Relaxed structures from a DFT study of the aqueous oxidation of the Si-Si bond of SiH2F-SiH3 (a cluster model of silicon) by HO2⁻; 3 further explicit waters, multistep oxidation

They can include metastable forms and fragments. Learned potentials proposed many of the starting structures.

The reactants' complex (1 F, 12 H, 5 O and 2 Si atoms, charge -1, singlet), relaxed in B3LYP-D4 in a continuum of water:
20
pbc="F F F"
F -2.34 3.163 0.98
Si -1.904 1.667 0.368
Si -0.194 0.991 1.826
O -0.884 -0.431 -2.046
O -1.385 -0.495 -0.691
O 2.471 -1.335 -0.399
O 0.131 -2.494 0.237
O 1.382 0.476 -1.869
H -1.524 2.029 -1.011
H -3.183 0.933 0.481
H 1.126 1.013 1.147
H -0.442 -0.381 2.338
H -0.128 1.912 2.995
H -0.861 -1.248 -0.288
H 3.034 -1.865 -0.981
H 2.083 -0.588 -0.992
H 1.039 -2.13 0.045
H 0.081 -2.556 1.203
H 0.133 0.017 -1.944
H 1.364 1.322 -1.4

The products' complex (1 F, 12 H, 5 O and 2 Si atoms, charge -1, singlet), relaxed in B3LYP-D4 in a continuum of water:
20
pbc="F F F"
F 2.309 -2.828 -0.475
Si 1.636 -1.198 -0.327
Si 1.027 1.566 0.994
O 0.949 0.455 -0.202
O 0.217 -1.847 0.35
O -1.997 -0.709 1.398
O -0.675 1.108 -2.253
O -2.939 1.021 -0.587
H 1.722 -1.056 -1.804
H 2.76 -0.85 0.59
H 2.405 2.11 1.146
H 0.622 1.003 2.311
H 0.115 2.689 0.661
H 0.246 -2.81 0.442
H -1.733 -0.262 2.216
H -1.162 -1.105 1.039
H -0.042 0.848 -1.533
H -0.657 0.369 -2.879
H -2.616 0.432 0.132
H -2.187 1.062 -1.218

An intermediate (1 F, 12 H, 5 O and 2 Si atoms, charge -1, singlet), relaxed in B3LYP-D4 in a continuum of water:
20
pbc="F F F"
F 2.566 -2.088 -0.901
Si 1.331 -0.817 -0.854
Si 0.737 -1.281 -3.091
O 0.18 0.629 -0.722
O -1.201 0.238 -0.943
O -1.098 1.176 3.209
O 0.322 2.409 1.259
O -2.048 -0.703 1.469
H 0.595 -1.549 0.218
H 2.37 0.203 -0.511
H -0.074 -2.532 -3.201
H 1.944 -1.517 -3.94
H -0.048 -0.21 -3.769
H -1.486 -0.11 -0.055
H -1.788 1.789 3.504
H -0.562 1.686 2.546
H 0.288 1.742 0.515
H 1.264 2.51 1.463
H -1.73 -0.056 2.15
H -1.562 -1.52 1.656

An intermediate (1 F, 12 H, 5 O and 2 Si atoms, charge -1, singlet), relaxed in B3LYP-D4 in a continuum of water:
20
pbc="F F F"
F 1.372 0.284 -3.621
Si 0.753 0.514 -2.035
Si 0.515 -1.775 -1.532
O 0.722 0.245 0.877
O 0.003 0.963 -0.17
O -1.089 -1.039 2.271
O 1.435 2.159 2.522
O -2.523 0.245 0.343
H 1.94 1.239 -1.529
H -0.431 1.307 -2.459
H 0.284 -2.538 -2.794
H -0.628 -2.075 -0.632
H 1.747 -2.35 -0.923
H -0.963 0.718 -0.045
H -1.145 -0.605 3.135
H -0.352 -0.553 1.773
H 1.18 1.427 1.872
H 2.256 2.53 2.166
H -2.858 -0.382 -0.317
H -2.217 -0.315 1.1

An intermediate (1 F, 12 H, 5 O and 2 Si atoms, charge -1, singlet), relaxed in B3LYP-D4 in a continuum of water:
20
pbc="F F F"
F -2.61 -0.446 0.862
Si -1.428 -1.571 1.159
Si 0.836 -1.141 0.882
O 0.503 0.615 0.317
O 1.728 1.354 0.015
O 1.7 0.998 -2.726
O -0.949 0.863 -1.974
O -0.856 2.242 2.035
H -1.798 -2.725 0.294
H -1.662 -1.984 2.571
H 1.695 -0.687 2.016
H 1.558 -1.476 -0.381
H 0.792 -2.66 1.382
H 1.816 1.22 -0.964
H 2.041 0.124 -2.973
H 0.721 0.885 -2.675
H -0.52 0.752 -1.086
H -1.421 0.032 -2.13
H -1.778 1.957 1.961
H -0.366 1.647 1.413
